Relaxed crystal structures

HfSiO4 (I41/amd), relaxed in PBE:
{"group": "I4_1/amd", "origin": 2, "cell": {"a": 6.646, "c": 6.014}, "sites": [["Hf", "4a", 0, 0.75, 0.125], ["Si", "4b", 0, 0.25, 0.375], ["O", "16h", 0, 0.0658, 0.1939]]}

Si2B2O7 (C2), relaxed in PBE:
{"group": "C2", "cell": {"a": 8.104, "b": 4.876, "c": 6.995, "beta": 105.42}, "sites": [["Si", "4c", 0.205, 0.418, 0.3641], ["B", "4c", 0.9383, 0.079, 0.1523], ["O", "2a", 0, -0.0133, 0], ["O", "4c", 1.0133, 0.2933, 0.2729], ["O", "4c", 0.8011, 0.9421, 0.1871], ["O", "4c", 0.186, 0.7167, 0.4603]]}

SiB2O5 (C2), relaxed in PBE:
{"group": "C2", "cell": {"a": 6.085, "b": 7.218, "c": 6.045, "beta": 115.26}, "sites": [["Si", "2b", 0, 0.563, 0.5], ["B", "4c", 0.0825, 0.8441, 0.2294], ["O", "2a", 0, -0.0803, 0], ["O", "4c", 0.2633, 0.9291, 0.4259], ["O", "4c", 0.9738, 0.687, 0.264]]}

SiB2O5 (Cc), relaxed in PBE:
{"group": "Cc", "cell": {"a": 4.661, "b": 8.31, "c": 10.358, "beta": 100.02}, "sites": [["Si", "4a", 0.5129, -0.0086, 0.2444], ["B", "4a", 0.9592, 0.9423, 0.102], ["B", "4a", 0.9033, 0.2142, 0.3857], ["O", "4a", 0.0353, 0.8672, -0.0044], ["O", "4a", 0.1702, 0.0263, 0.186], ["O", "4a", 0.6809, 0.9322, 0.1269], ["O", "4a", 0.6547, 0.1606, 0.3055], ["O", "4a", 0.5371, 0.854, 0.3583]]}

SiB2O5 (Pnn2), no spin, relaxed in PBE:
{"group": "Pnn2", "cell": {"a": 6.278, "b": 5.434, "c": 7.283}, "sites": [["Si", "2a", 0, 0, 0], ["B", "4c", 0.1601, 0.3436, 0.2702], ["O", "2b", 0, 0.5, 0.3209], ["O", "4c", 0.1411, 0.1817, 0.1275], ["O", "4c", 0.3463, 0.3363, 0.368]]}

LiSiON (Pca21), relaxed in PBE:
{"group": "Pca2_1", "cell": {"a": 5.235, "b": 6.411, "c": 4.79}, "sites": [["Si", "4a", 0.0808, 0.1203, 0], ["Li", "4a", 0.099, 0.613, 0.0164], ["N", "4a", 0.1093, 0.085, 0.3638], ["O", "4a", 0.0389, 0.6554, 0.4208]]}
